Relaxed structures: Im-3m Li(100) on Pm-3m Ni3Si(100)

5 cells of Li(100) on 5 of Ni3Si(100), with [021] along [012]; the film is strained by −0.5% and −0.5% in the plane and +0.9% along its normal. The learned potential PET-MAD placed the film on the substrate, for up to three pairs of terminations. DFT then relaxed up to 6 Å on each side of the interface, with the rest of the substrate held and the rest of the film rigid, and the same atoms of each slab alone.

The interface (Li35Ni60Si20), relaxed in r2SCAN+rVV10:
115
Lattice="3.4579 6.9158 0 -6.9158 3.4579 0 0 0 38.4" pbc="T T F"
Ni -1.728 1.729 7.653
Ni -5.186 5.187 7.653
Ni -1.728 5.187 7.653
Ni 1.73 5.187 7.653
Ni -1.728 8.645 7.653
Si 0 0.001 7.788
Si -3.458 3.459 7.788
Si 0 3.459 7.788
Si -3.458 6.917 7.788
Si 0 6.917 7.788
Ni -3.459 1.73 9.402
Ni -0.001 1.73 9.402
Ni -5.187 3.46 9.403
Ni -1.729 3.46 9.403
Ni 1.729 3.46 9.403
Ni -3.459 5.188 9.402
Ni -0.001 5.188 9.402
Ni -1.729 6.918 9.403
Ni 1.729 6.918 9.403
Ni -3.459 8.646 9.402
Ni -1.73 1.729 11.133
Si -6.914 3.458 11.147
Si -3.456 3.458 11.147
Si 0.002 3.458 11.147
Ni -5.188 5.187 11.133
Ni -1.73 5.187 11.133
Ni 1.728 5.187 11.133
Si -3.456 6.916 11.147
Si 0.002 6.916 11.147
Ni -1.73 8.645 11.133
Ni -3.458 1.729 12.853
Ni 0 1.729 12.853
Ni -5.187 3.458 12.853
Ni -1.729 3.458 12.853
Ni 1.729 3.458 12.853
Ni -3.458 5.187 12.853
Ni 0 5.187 12.853
Ni -1.729 6.916 12.853
Ni 1.729 6.916 12.853
Ni -3.458 8.645 12.853
Si 0 0 14.582
Ni -1.729 1.729 14.582
Si -3.458 3.458 14.582
Si 0 3.458 14.582
Ni -5.187 5.187 14.582
Ni -1.729 5.187 14.582
Ni 1.729 5.187 14.582
Si -3.458 6.916 14.582
Si 0 6.916 14.582
Ni -1.729 8.645 14.582
Ni -3.459 1.731 16.311
Ni 0.002 1.726 16.31
Ni -5.186 3.458 16.309
Ni -1.727 3.46 16.307
Ni 1.728 3.456 16.296
Ni -3.457 5.187 16.297
Ni -0.001 5.187 16.311
Ni -1.73 6.917 16.3
Ni 1.727 6.914 16.314
Ni -3.46 8.645 16.298
Ni -1.726 1.737 18.004
Si -3.463 3.469 18.04
Si 0.007 3.461 18.04
Ni -5.167 5.199 18.011
Ni -1.745 5.2 18.01
Ni 1.74 5.161 18.008
Si -3.46 6.912 18.049
Si -0.01 6.909 18.038
Ni -1.748 8.636 18.008
Si -3.45 10.368 18.038
Ni 0.012 1.735 19.672
Ni -5.186 3.46 19.694
Ni -1.734 3.471 19.677
Ni -3.461 5.193 19.738
Ni -0.002 5.182 19.687
Ni -5.178 6.914 19.733
Ni -1.74 6.911 19.72
Ni 1.733 6.905 19.652
Ni -3.456 8.635 19.718
Ni -0.012 8.645 19.66
Li -0.006 0.031 21.44
Li 0.033 6.91 21.419
Li -1.747 1.718 21.464
Li -3.469 3.426 21.473
Li -0.024 3.462 21.471
Li 1.741 5.241 21.647
Li -3.453 6.916 21.616
Li -5.236 5.184 21.711
Li -1.714 5.154 21.691
Li -1.695 8.632 21.652
Li -1.492 1.907 24.093
Li 1.23 3.907 24.115
Li -3.572 4.642 24.119
Li -0.816 6.753 24.106
Li -2.949 9.518 24.109
Li -3.94 2.234 25.828
Li -1.173 4.309 25.828
Li -6.014 5 25.828
Li 1.593 6.383 25.828
Li -3.248 7.075 25.828
Li -1.522 1.891 27.528
Li 1.245 3.966 27.528
Li -3.596 4.657 27.528
Li -0.83 6.732 27.528
Li -2.905 9.498 27.528
Li -3.943 2.242 29.223
Li -1.177 4.316 29.223
Li -6.018 5.008 29.223
Li 1.589 6.391 29.223
Li -3.252 7.083 29.223
Li -1.526 1.898 31.088
Li 1.24 3.972 31.088
Li -3.601 4.664 31.088
Li -0.835 6.739 31.088
Li -2.91 9.505 31.088

The strained slab of Im-3m Li(100) alone (Li35), relaxed in r2SCAN+rVV10:
35
Lattice="3.4579 6.9158 0 -6.9158 3.4579 0 0 0 24" pbc="T T F"
Li -1.532 1.884 6.49
Li 1.234 3.959 6.49
Li -3.607 4.651 6.49
Li -0.841 6.725 6.49
Li -2.916 9.492 6.49
Li -3.952 2.228 8.482
Li -1.186 4.303 8.482
Li -6.027 4.995 8.482
Li 1.58 6.378 8.482
Li -3.261 7.07 8.482
Li -1.531 1.881 10.324
Li 1.235 3.956 10.324
Li -3.606 4.647 10.324
Li -0.839 6.722 10.324
Li -2.914 9.488 10.324
Li -3.95 2.225 12.001
Li -1.184 4.3 12.001
Li -6.025 4.992 12.001
Li 1.582 6.375 12.001
Li -3.259 7.066 12.001
Li -1.532 1.882 13.7
Li 1.234 3.957 13.7
Li -3.607 4.649 13.7
Li -0.841 6.723 13.7
Li -2.916 9.49 13.7
Li -3.954 2.233 15.395
Li -1.188 4.308 15.395
Li -6.029 5 15.395
Li 1.579 6.383 15.395
Li -3.262 7.074 15.395
Li -1.537 1.889 17.26
Li 1.229 3.964 17.26
Li -3.612 4.655 17.26
Li -0.846 6.73 17.26
Li -2.92 9.497 17.26

The interface (Li35Ni60Si20), relaxed in r2SCAN+rVV10:
115
Lattice="3.4579 6.9158 0 -6.9158 3.4579 0 0 0 38.4" pbc="T T F"
Ni -3.459 1.729 7.32
Ni -0.001 1.729 7.32
Ni -5.188 3.459 7.32
Ni -1.73 3.459 7.32
Ni 1.728 3.459 7.32
Ni -3.459 5.187 7.32
Ni -0.001 5.187 7.32
Ni -1.73 6.917 7.32
Ni 1.728 6.917 7.32
Ni -3.459 8.645 7.32
Si 0.001 0.001 8.92
Si -3.457 3.459 8.92
Si 0.001 3.459 8.92
Si -3.457 6.917 8.92
Si 0.001 6.917 8.92
Ni -1.73 1.73 8.963
Ni -5.188 5.187 8.963
Ni -1.73 5.187 8.963
Ni 1.728 5.187 8.963
Ni -1.73 8.645 8.963
Ni -3.458 1.729 10.673
Ni 0 1.729 10.673
Ni -5.188 3.458 10.673
Ni -1.73 3.458 10.673
Ni 1.728 3.458 10.673
Ni -3.458 5.187 10.673
Ni 0 5.187 10.673
Ni -1.73 6.916 10.673
Ni 1.728 6.916 10.673
Ni -3.458 8.645 10.673
Si 0 0 12.388
Ni -1.729 1.729 12.388
Si -3.458 3.458 12.388
Si 0 3.458 12.388
Ni -5.187 5.187 12.388
Ni -1.729 5.187 12.388
Ni 1.729 5.187 12.388
Si -3.458 6.916 12.388
Si 0 6.916 12.388
Ni -1.729 8.645 12.388
Ni -3.458 1.729 14.117
Ni 0 1.729 14.117
Ni -5.187 3.458 14.117
Ni -1.729 3.458 14.117
Ni 1.729 3.458 14.117
Ni -3.458 5.187 14.117
Ni 0 5.187 14.117
Ni -1.729 6.916 14.117
Ni 1.729 6.916 14.117
Ni -3.458 8.645 14.117
Si -6.914 3.457 15.834
Si -3.458 3.459 15.82
Si 0.002 3.457 15.834
Ni -1.708 5.186 15.842
Si -3.463 6.92 15.83
Si 0.007 6.912 15.831
Ni -1.749 8.646 15.844
Ni -1.69 1.726 15.856
Ni -5.224 5.189 15.857
Ni 1.732 5.185 15.86
Ni -3.46 5.194 17.518
Ni 0.002 8.639 17.517
Ni -5.186 3.458 17.59
Ni -1.727 3.458 17.583
Ni 1.722 3.461 17.594
Ni -0.007 5.173 17.608
Ni -1.729 6.916 17.577
Ni 1.744 6.911 17.588
Ni -3.444 8.657 17.617
Ni 0.004 1.727 17.679
Si -3.456 3.462 19.184
Si -0.005 6.869 19.195
Si -3.447 6.964 19.213
Si -0.043 3.439 19.27
Si -6.864 3.471 19.285
Ni -1.862 1.719 19.364
Ni -5.044 5.197 19.382
Ni -1.835 5.199 19.356
Ni 1.73 5.19 19.365
Ni -1.611 8.629 19.371
Li 1.724 3.482 21.177
Li -0.185 5.133 21.202
Li 1.725 6.912 21.162
Li 0.012 1.744 21.276
Li -3.291 8.694 21.261
Li -2.027 3.228 21.399
Li -4.912 3.626 21.408
Li -2.975 5.808 21.624
Li -0.56 7.876 21.662
Li 1.677 5.152 23.33
Li -1.223 0.868 23.947
Li -1.012 5.081 24.01
Li -5.274 5.736 23.956
Li -3.441 3.102 24.111
Li -2.512 7.991 24.082
Li -0.941 2.789 25.99
Li -5.782 3.481 25.99
Li 1.825 4.864 25.99
Li -3.016 5.556 25.99
Li -0.25 7.63 25.99
Li -3.364 3.138 27.689
Li -0.598 5.213 27.689
Li -5.439 5.904 27.689
Li 2.168 7.287 27.689
Li -2.673 7.979 27.689
Li -0.945 2.797 29.385
Li -5.786 3.489 29.385
Li 1.821 4.872 29.385
Li -3.02 5.564 29.385
Li -0.253 7.638 29.385
Li -3.369 3.145 31.25
Li -0.603 5.22 31.25
Li -5.444 5.911 31.25
Li 2.164 7.294 31.25
Li -2.678 7.986 31.25
